Relaxed structures from a DFT study of these cases:
- Pt (Fm-3m)
- pseudomorphic Pt on V(100)

They can include metastable forms and reference structures, such as a clean host or a free molecule. Learned potentials proposed many of the starting structures, and made any amorphous part.

Whole layers (PtV10, net moment 0.3 μB), relaxed in r2SCAN+rVV10 with the first 2 atoms held:
11
Lattice="2.9752 0 0 0 2.9752 0 0 0 35.4" pbc="T T F"
V 0 0 2
V 1.488 1.488 3.488
V 0.003 0 4.963
V 1.495 1.488 6.479
V 0.009 0 7.952
V 1.494 1.488 9.435
V 0.004 0 10.924
V 1.49 1.488 12.438
V 0.001 0 13.879
V 1.485 1.488 15.342
Pt 2.973 0 16.791

Whole layers (PtV10), relaxed in PBEsol with the first 2 atoms held:
11
Lattice="2.9587 0 0 0 2.9587 0 0 0 35.2035" pbc="T T F"
V 0 0 1.989
V 1.479 1.479 3.468
V 0.002 0 4.903
V 1.485 1.479 6.425
V 0.009 0 7.888
V 1.491 1.479 9.362
V 0.013 0 10.844
V 1.492 1.479 12.349
V 0.011 0 13.784
V 1.489 1.479 15.241
Pt 0.009 0 16.697

Whole layers (PtV10), relaxed in rev-vdW-DF2 with the first 2 atoms held:
11
Lattice="2.976 0 0 0 2.976 0 0 0 35.4096" pbc="T T F"
V 0 0 2
V 1.488 1.488 3.489
V 0 0 4.934
V 1.489 1.488 6.464
V 0.002 0 7.937
V 1.491 1.488 9.42
V 0.002 0 10.91
V 1.488 1.488 12.425
V 2.972 0 13.869
V 1.479 1.488 15.332
Pt 2.967 0 16.806

Whole layers (PtV10, net moment 0.4 μB), relaxed in RPBE with the first 2 atoms held:
11
Lattice="3.0213 0 0 0 3.0213 0 0 0 35.9483" pbc="T T F"
V 0 0 2.031
V 1.511 1.511 3.542
V 0 0 5.017
V 1.511 1.511 6.562
V 0.001 0 8.058
V 1.512 1.511 9.564
V 0.001 0 11.077
V 1.512 1.511 12.613
V 0 0 14.076
V 1.51 1.511 15.563
Pt 3.02 0 17.039

Whole layers (Pt2V10, net moment 0.3 μB), relaxed in r2SCAN+rVV10 with the first 2 atoms held:
12
Lattice="2.9752 0 0 0 2.9752 0 0 0 35.4" pbc="T T F"
V 0 0 2
V 1.488 1.488 3.488
V 0.001 0 4.962
V 1.49 1.488 6.48
V 0.003 0 7.954
V 1.49 1.488 9.435
V 0.001 0 10.933
V 1.486 1.488 12.432
V 2.973 0 13.873
V 1.485 1.488 15.366
Pt 2.973 0 16.752
Pt 1.485 1.488 18.59

Whole layers (Pt2V10), relaxed in PBEsol with the first 2 atoms held:
12
Lattice="2.9587 0 0 0 2.9587 0 0 0 35.2035" pbc="T T F"
V 0 0 1.989
V 1.479 1.479 3.468
V 2.958 0 4.902
V 1.477 1.479 6.426
V 2.955 0 7.89
V 1.475 1.479 9.362
V 2.954 2.958 10.851
V 1.474 1.479 12.345
V 2.953 2.958 13.784
V 1.473 1.479 15.252
Pt 2.952 0 16.677
Pt 1.473 1.479 18.513

Whole layers (Pt2V10), relaxed in rev-vdW-DF2 with the first 2 atoms held:
12
Lattice="2.976 0 0 0 2.976 0 0 0 35.4096" pbc="T T F"
V 0 0 2
V 1.488 1.488 3.489
V 2.975 0 4.933
V 1.485 1.488 6.465
V 2.969 0 7.937
V 1.478 1.488 9.417
V 2.965 0 10.914
V 1.476 1.488 12.417
V 2.964 0 13.863
V 1.476 1.488 15.341
Pt 2.964 0 16.778
Pt 1.476 1.488 18.655

Whole layers (Pt2V10, net moment 0.4 μB), relaxed in RPBE with the first 2 atoms held:
12
Lattice="3.0213 0 0 0 3.0213 0 0 0 35.9483" pbc="T T F"
V 0 0 2.031
V 1.511 1.511 3.542
V 0 0 5.016
V 1.51 1.511 6.563
V 3.021 0 8.059
V 1.51 1.51 9.562
V 3.02 0 11.083
V 1.51 1.51 12.606
V 3.02 0 14.069
V 1.51 1.51 15.582
Pt 3.02 0 16.995
Pt 1.51 1.511 18.869

Whole layers (Pt3V10, net moment 0.8 μB), relaxed in r2SCAN+rVV10 with the first 2 atoms held:
13
Lattice="2.9752 0 0 0 2.9752 0 0 0 35.4" pbc="T T F"
V 0 0 2
V 1.488 1.488 3.488
V 2.974 0 4.962
V 1.484 1.488 6.478
V 2.968 0 7.952
V 1.477 1.488 9.436
V 2.961 0 10.927
V 1.473 1.488 12.433
V 2.96 0 13.888
V 1.473 1.488 15.356
Pt 2.961 0 16.796
Pt 1.473 1.488 18.711
Pt 2.96 0 20.387

Whole layers (Pt3V10), relaxed in PBEsol with the first 2 atoms held:
13
Lattice="2.9587 0 0 0 2.9587 0 0 0 35.2035" pbc="T T F"
V 0 0 1.989
V 1.479 1.479 3.468
V 0 0 4.903
V 1.481 1.479 6.425
V 0.003 0 7.89
V 1.484 1.479 9.364
V 0.005 0 10.846
V 1.485 1.479 12.346
V 0.005 0 13.794
V 1.485 1.479 15.245
Pt 0.005 0 16.711
Pt 1.485 1.479 18.624
Pt 0.005 0 20.305

Whole layers (Pt3V10), relaxed in rev-vdW-DF2 with the first 2 atoms held:
13
Lattice="2.976 0 0 0 2.976 0 0 0 35.4096" pbc="T T F"
V 0 0 2.001
V 1.488 1.488 3.489
V 2.975 0 4.934
V 1.486 1.488 6.464
V 2.973 0 7.938
V 1.485 1.488 9.421
V 2.974 0 10.911
V 1.486 1.488 12.421
V 2.974 0 13.876
V 1.485 1.488 15.337
Pt 2.974 0 16.812
Pt 1.486 1.488 18.756
Pt 2.973 0 20.474

Whole layers (Pt3V10, net moment 0.4 μB), relaxed in RPBE with the first 2 atoms held:
13
Lattice="3.0213 0 0 0 3.0213 0 0 0 35.9483" pbc="T T F"
V 0 0 2.031
V 1.511 1.511 3.542
V 0 0 5.017
V 1.51 1.512 6.562
V 3.021 0.002 8.058
V 1.51 1.514 9.564
V 0 0.004 11.078
V 1.511 1.516 12.608
V 0.001 0.006 14.082
V 1.512 1.517 15.572
Pt 0.001 0.007 17.037
Pt 1.512 1.518 18.993
Pt 0.002 0.007 20.7

Whole layers (PtV10, net moment 2.9 μB), relaxed in r2SCAN+rVV10 with the first 2 atoms held:
11
Lattice="2.9752 0 0 0 2.9752 0 0 0 35.4" pbc="T T F"
V 0 0 2
V 1.488 1.488 3.488
V 2.973 0 4.96
V 1.483 1.488 6.483
V 2.969 0 7.952
V 1.48 1.488 9.424
V 2.967 0 10.955
V 1.479 1.488 12.419
V 2.968 0 13.814
Pt 1.481 1.488 15.443
V 2.969 0 17.169

Whole layers (PtV10, net moment 2.8 μB), relaxed in PBEsol with the first 2 atoms held:
11
Lattice="2.9587 0 0 0 2.9587 0 0 0 35.2035" pbc="T T F"
V 0 0 1.989
V 1.479 1.479 3.468
V 0.001 0 4.9
V 1.482 1.479 6.428
V 0.002 0 7.891
V 1.482 1.479 9.35
V 0.004 0 10.875
V 1.483 1.479 12.333
V 0.004 0 13.701
Pt 1.484 1.479 15.356
V 0.005 0 16.973

Whole layers (PtV10, net moment 2.9 μB), relaxed in rev-vdW-DF2 with the first 2 atoms held:
11
Lattice="2.976 0 0 0 2.976 0 0 0 35.4096" pbc="T T F"
V 0 0 2
V 1.488 1.488 3.489
V 0.001 0 4.931
V 1.492 1.488 6.466
V 0.007 0 7.938
V 1.497 1.488 9.405
V 0.01 0 10.938
V 1.498 1.488 12.404
V 0.01 0 13.783
Pt 1.498 1.488 15.451
V 0.01 0 17.105

Whole layers (PtV10, net moment 2.6 μB), relaxed in RPBE with the first 2 atoms held:
11
Lattice="3.0213 0 0 0 3.0213 0 0 0 35.9483" pbc="T T F"
V 0 0 2.031
V 1.511 1.511 3.542
V 3.02 0 5.015
V 1.508 1.511 6.565
V 3.015 0 8.058
V 1.503 1.511 9.553
V 3.013 0 11.105
V 1.502 1.511 12.594
V 3.012 0 14.001
Pt 1.501 1.511 15.664
V 3.012 0 17.339
